Relaxed crystal structures

Ta2WN3 (P-62m), relaxed in r2SCAN:
{"group": "P-62m", "cell": {"a": 5.176, "c": 2.897}, "sites": [["W", "1a", 0, 0, 0], ["Ta", "2d", "1/3", "2/3", 0.5], ["N", "3f", 0.3857, 0, 0]]}

TaNb2N3 (R32), relaxed in r2SCAN:
{"group": "R32", "cell": {"a": 5.105, "c": 8.638}, "sites": [["Ta", "3a", 0, 0, 0], ["Nb", "6c", 0, 0, 0.334], ["N", "9e", 0.3368, 0, 0.5]]}
